Relaxed structures: P42/mnm MgF2(110) on Pm-3m TlCl(110)

3 cells of MgF2(110) on 3 of TlCl(110), with [1-10] along [1-11]; the film is strained by +2.4% and +1.4% in the plane and −0.7% along its normal. The learned potential PET-MAD placed the film on the substrate, for up to three pairs of terminations. DFT then relaxed up to 6 Å on each side of the interface, with the rest of the substrate held and the rest of the film rigid, and the same atoms of each slab alone.

The interface (21 Cl, 72 F, 36 Mg and 21 Tl atoms), relaxed in r2SCAN+rVV10:
150
Lattice="3.7962 5.3686 0 -7.5924 5.3686 0 0 0 50.4" pbc="T T F"
Tl -3.807 5.366 6.541
Tl -0.011 5.367 6.541
Tl 3.785 5.366 6.541
Cl -1.908 2.689 6.61
Cl 1.888 2.689 6.61
Cl -1.908 8.058 6.61
Tl -3.793 2.684 9.225
Tl 0.003 2.684 9.225
Cl -5.696 5.369 9.169
Cl -1.9 5.369 9.169
Cl 1.896 5.369 9.169
Tl -3.793 8.053 9.225
Tl 0 0 11.975
Cl -1.898 2.684 11.975
Cl 1.898 2.684 11.975
Tl -3.796 5.369 11.975
Tl 0 5.369 11.975
Cl -1.898 8.053 11.975
Tl -3.796 2.684 14.66
Tl 0 2.684 14.66
Cl -5.694 5.369 14.66
Cl -1.898 5.369 14.66
Cl 1.898 5.369 14.66
Tl -3.796 8.053 14.66
Tl 0 0 17.344
Cl -1.898 2.684 17.344
Cl 1.898 2.684 17.344
Tl -3.796 5.369 17.344
Tl 0 5.369 17.344
Cl -1.898 8.053 17.344
Tl 0.108 2.725 19.889
Cl -1.871 5.411 20.015
Cl 1.845 5.421 19.968
Tl -3.761 8.049 20.013
Cl -5.779 5.319 20.089
Tl -0.006 7.9 20.269
Cl -5.572 8.1 22.436
Tl -0.387 0.371 22.706
Tl -3.982 5.52 22.871
Tl -0.574 4.296 23.032
Cl 0.499 6.951 23.761
Cl -2.409 9.059 23.775
F 0.43 2.837 25.123
F -1.973 4.604 25.175
F -4.503 6.362 25.151
F -6.999 5.66 26.266
F -2.064 7.13 26.339
Mg -5.808 7.311 26.263
Mg -0.065 7.267 26.324
F -4.645 8.966 26.259
Mg -2.597 9.074 26.293
Mg -0.739 3.688 26.431
F -4.376 3.836 26.365
F 0.472 5.311 26.394
Mg -3.247 5.505 26.399
F -1.856 2.025 26.452
Mg 2.434 5.486 26.53
F -4.548 6.417 27.647
F 0.577 2.797 27.664
F -1.987 4.607 27.691
F -0.086 7.262 28.33
F -2.636 9.084 28.301
F 2.452 5.468 28.417
F -1.466 2.642 29.622
Mg 0.552 2.801 29.627
F -4.005 4.434 29.616
Mg -1.988 4.597 29.639
F 0.027 4.753 29.63
F -6.53 6.218 29.638
Mg -4.524 6.388 29.614
Mg 1.168 6.389 29.648
F -2.511 6.552 29.62
Mg -1.356 8.174 29.592
F -5.03 8.335 29.644
Mg -3.869 9.951 29.656
F 2.444 5.488 30.898
F -0.087 7.277 30.898
F -2.618 9.067 30.898
F 0.545 2.805 31.592
F -1.986 4.594 31.592
F -4.516 6.384 31.592
F -1.87 2.069 32.856
Mg -0.72 3.699 32.856
F -4.401 3.858 32.856
F 0.43 5.33 32.857
Mg -3.251 5.489 32.856
Mg 2.443 5.489 32.856
F -6.932 5.648 32.856
F -2.101 7.12 32.857
Mg -5.781 7.278 32.856
Mg -0.088 7.279 32.856
F -4.632 8.909 32.857
Mg -2.619 9.069 32.856
F 0.546 2.803 34.119
F -1.985 4.593 34.119
F -4.516 6.383 34.119
F 2.443 5.489 34.814
F -0.087 7.278 34.814
F -2.618 9.068 34.814
F -1.468 2.646 36.079
Mg 0.545 2.805 36.077
F -3.999 4.436 36.079
Mg -1.986 4.595 36.077
F 0.028 4.753 36.078
F -6.53 6.225 36.079
Mg -4.517 6.384 36.077
Mg 1.178 6.383 36.077
F -2.503 6.543 36.078
Mg -1.352 8.173 36.077
F -5.034 8.332 36.078
Mg -3.883 9.963 36.077
F 2.444 5.488 37.341
F -0.087 7.277 37.341
F -2.618 9.067 37.341
F 0.545 2.805 38.035
F -1.986 4.594 38.035
F -4.516 6.384 38.035
F -1.869 2.074 39.315
Mg -0.72 3.698 39.27
F -4.399 3.864 39.315
F 0.426 5.321 39.311
Mg -3.251 5.488 39.27
Mg 2.442 5.487 39.345
F -6.93 5.654 39.315
F -2.104 7.11 39.311
Mg -5.782 7.277 39.27
Mg -0.089 7.277 39.345
F -4.635 8.9 39.311
Mg -2.62 9.066 39.345
F 0.548 2.805 40.553
F -1.983 4.595 40.553
F -4.514 6.384 40.553
F 2.443 5.486 41.307
F -0.088 7.275 41.307
F -2.618 9.065 41.307
Mg 0.543 2.803 42.46
Mg -1.988 4.593 42.46
Mg -4.518 6.383 42.46
F -1.433 2.693 42.659
F -3.963 4.483 42.659
F -0.011 4.703 42.666
F -6.494 6.272 42.659
Mg 1.179 6.38 42.706
F -2.541 6.493 42.666
Mg -1.352 8.17 42.706
F -5.072 8.282 42.666
Mg -3.883 9.96 42.706
F 2.447 5.487 43.832
F -0.084 7.277 43.832
F -2.615 9.067 43.832

The strained slab of P42/mnm MgF2(110) alone (72 F and 36 Mg atoms), relaxed in r2SCAN+rVV10:
108
Lattice="3.7962 5.3686 0 -7.5924 5.3686 0 0 0 32" pbc="T T F"
F 0.548 2.804 6.64
F -1.983 4.594 6.64
F -4.514 6.383 6.64
Mg -0.718 3.699 7.75
Mg -3.248 5.488 7.75
F -1.904 2.02 7.811
F -4.435 3.81 7.811
F 0.469 5.377 7.813
F -6.966 5.599 7.811
F -2.062 7.167 7.814
Mg -5.779 7.278 7.75
F -4.592 8.956 7.813
Mg 2.446 5.488 8.002
Mg -0.085 7.278 8.002
Mg -2.615 9.067 8.002
F 0.548 2.804 9.163
F -1.983 4.594 9.163
F -4.514 6.383 9.163
F 2.447 5.489 9.914
F -0.084 7.278 9.914
F -2.615 9.068 9.914
Mg 0.548 2.805 11.123
Mg -1.982 4.594 11.123
Mg -4.513 6.384 11.123
F -1.467 2.638 11.16
F -3.998 4.428 11.16
F 0.033 4.761 11.159
F -6.529 6.218 11.16
Mg 1.182 6.384 11.195
F -2.497 6.55 11.159
Mg -1.349 8.173 11.195
F -5.028 8.339 11.159
Mg -3.88 9.963 11.195
F 2.447 5.489 12.431
F -0.084 7.278 12.431
F -2.615 9.068 12.431
F 0.548 2.805 13.126
F -1.983 4.595 13.126
F -4.514 6.384 13.126
F -1.867 2.07 14.39
Mg -0.717 3.7 14.39
F -4.398 3.859 14.39
F 0.432 5.331 14.391
Mg -3.248 5.489 14.39
Mg 2.446 5.49 14.389
F -6.929 5.649 14.39
F -2.098 7.121 14.391
Mg -5.779 7.279 14.39
Mg -0.085 7.28 14.389
F -4.629 8.91 14.391
Mg -2.616 9.069 14.389
F 0.549 2.804 15.653
F -1.982 4.594 15.653
F -4.513 6.383 15.653
F 2.446 5.49 16.348
F -0.085 7.279 16.348
F -2.615 9.069 16.348
F -1.466 2.647 17.612
Mg 0.548 2.806 17.611
F -3.996 4.436 17.612
Mg -1.983 4.596 17.611
F 0.031 4.754 17.611
F -6.527 6.226 17.612
Mg -4.514 6.385 17.611
Mg 1.181 6.384 17.611
F -2.5 6.543 17.611
Mg -1.35 8.174 17.611
F -5.031 8.333 17.611
Mg -3.88 9.963 17.611
F 2.447 5.489 18.875
F -0.084 7.278 18.875
F -2.615 9.068 18.875
F 0.548 2.805 19.569
F -1.983 4.595 19.569
F -4.514 6.384 19.569
F -1.866 2.075 20.849
Mg -0.718 3.699 20.804
F -4.397 3.865 20.849
F 0.429 5.322 20.845
Mg -3.248 5.488 20.804
F -6.927 5.654 20.849
F -2.102 7.111 20.845
Mg -5.779 7.278 20.804
F -4.632 8.901 20.845
Mg 2.445 5.488 20.879
Mg -0.086 7.278 20.879
Mg -2.617 9.067 20.879
F 0.55 2.806 22.087
F -1.98 4.595 22.087
F -4.511 6.385 22.087
F 2.446 5.487 22.841
F -0.085 7.276 22.841
F -2.616 9.066 22.841
Mg 0.546 2.804 23.994
Mg -1.985 4.594 23.994
Mg -4.516 6.383 23.994
F -1.43 2.694 24.192
F -3.961 4.483 24.192
F -0.008 4.704 24.199
F -6.491 6.273 24.192
Mg 1.181 6.381 24.239
F -2.539 6.493 24.199
Mg -1.349 8.171 24.239
F -5.069 8.283 24.199
Mg -3.88 9.96 24.239
F 2.45 5.488 25.366
F -0.081 7.278 25.366
F -2.612 9.067 25.366
